Relaxed surfaces of HfNb3C4 (R-3m)

Miller indices refer to the conventional cell with roughly a = 3.2 Å, c = 31.3 Å. A slab's termination, or an adsorbate's site, needn't be the most stable one. Unless it was free, the lattice is the bulk crystal's, which may come from another functional.

A (01-18) slab (20 C, 5 Hf and 15 Nb atoms), relaxed in r2SCAN:
40
Lattice="3.1944 0 0 0 12.7822 0 0 0 24.0984" pbc="T T F"
C 0 3.144 7.488
C 0 6.455 7.523
C 0 9.594 7.513
C 0 12.776 7.508
Hf 1.597 4.813 7.564
Nb 1.597 1.557 7.658
Nb 1.597 8.041 7.698
Nb 1.597 11.18 7.699
C 1.597 1.57 9.732
Hf 0 3.236 9.822
C 1.597 4.849 9.777
Nb 0 6.421 9.815
C 1.597 8.017 9.79
Nb 0 9.608 9.819
C 1.597 11.172 9.773
Nb 0 12.729 9.813
Hf 1.597 1.606 12.049
C 0 6.424 12.04
Nb 1.597 7.997 12.049
Nb 1.597 11.151 11.993
C 0 12.755 12.035
C 0 3.239 12.063
Nb 1.597 4.843 12.105
C 0 9.571 12.059
Nb 0 3.265 14.285
C 1.597 4.822 14.326
Nb 0 6.386 14.28
C 1.597 7.977 14.308
Nb 0 9.573 14.283
C 1.597 11.145 14.322
Hf 0 12.758 14.277
C 1.597 1.641 14.366
Nb 1.597 1.655 16.44
Nb 1.597 4.814 16.399
Nb 1.597 7.954 16.401
Hf 1.597 11.181 16.535
C 0 0.068 16.611
C 0 3.218 16.59
C 0 6.4 16.585
C 0 9.539 16.575

A (0 1 -1 11) slab (48 C, 12 Hf and 36 Nb atoms), relaxed in r2SCAN:
96
Lattice="6.3888 0 0 1.5972 14.5553 0 0 0 26.904" pbc="T T F"
Nb 6.391 11.608 7.581
C 1.493 12.904 7.738
C 4.899 12.905 7.742
Nb 3.195 14.345 8.124
C 3.192 1.401 8.202
C 6.393 1.4 8.217
Nb 6.389 14.502 8.177
Hf 1.599 3.018 8.552
Hf 4.793 3.053 8.569
C 3.191 4.638 8.751
C 6.392 4.634 8.75
Nb 1.597 6.156 9.169
Nb 4.796 6.168 9.173
C 3.196 7.733 9.204
C 6.388 7.71 9.203
Nb 1.616 9.211 9.622
Nb 4.769 9.216 9.627
C 6.391 10.861 9.562
C 3.193 10.822 9.721
Nb 1.653 12.337 9.927
Nb 4.736 12.333 9.915
C 3.193 14.002 10.159
C 6.39 14.056 10.188
Hf 3.188 1.098 10.541
Hf 6.398 1.098 10.537
C 1.596 2.693 10.74
C 4.795 2.698 10.752
Nb 3.193 4.237 11.033
Nb 6.392 4.25 11.026
C 1.592 5.813 11.233
C 4.799 5.812 11.234
Nb 3.193 7.345 11.52
Nb 6.392 7.381 11.5
C 1.598 8.938 11.673
C 4.792 8.939 11.673
Nb 6.386 10.56 11.862
Nb 3.196 10.487 11.993
C 1.593 12.067 12.167
C 4.797 12.067 12.165
Hf 3.194 13.66 12.433
Hf 6.391 13.678 12.449
C 3.196 0.731 12.74
C 6.389 0.744 12.767
Nb 1.592 2.311 13.019
Nb 4.801 2.312 13.016
C 3.194 3.886 13.206
C 6.39 3.885 13.212
Nb 4.782 5.447 13.445
Nb 1.607 5.444 13.459
C 3.195 7.005 13.698
C 6.388 7.006 13.692
Nb 1.588 8.579 13.888
Nb 4.797 8.58 13.885
C 6.388 10.147 14.137
C 3.193 10.16 14.164
Hf 1.595 11.768 14.455
Hf 4.792 11.786 14.471
C 3.189 13.38 14.738
C 6.393 13.379 14.737
Nb 3.193 0.404 14.911
Nb 6.392 0.331 15.042
C 1.597 1.952 15.231
C 4.791 1.953 15.231
Nb 3.196 3.546 15.384
Nb 6.385 3.51 15.404
C 1.59 5.079 15.67
C 4.797 5.078 15.671
Nb 6.386 6.641 15.878
Nb 3.195 6.654 15.871
C 1.594 8.192 16.152
C 4.793 8.198 16.164
Hf 3.2 9.793 16.363
Hf 6.38 9.793 16.367
C 1.596 11.39 16.716
C 4.793 11.444 16.745
Nb 3.25 13.114 16.989
Nb 6.333 13.109 16.977
C 3.195 0.069 17.183
C 6.386 0.03 17.342
Nb 1.62 1.675 17.277
Nb 4.772 1.68 17.282
C 3.193 3.158 17.7
C 6.389 3.181 17.701
Nb 1.593 4.723 17.731
Nb 4.791 4.735 17.735
C 3.198 6.253 18.153
C 6.385 6.257 18.154
Hf 1.596 7.838 18.335
Hf 4.79 7.873 18.352
C 3.197 9.49 18.701
C 6.384 9.491 18.687
Nb 1.597 10.944 18.727
Nb 4.791 11.101 18.78
C 3.087 12.542 19.162
C 6.493 12.542 19.166
Nb 1.595 13.839 19.323
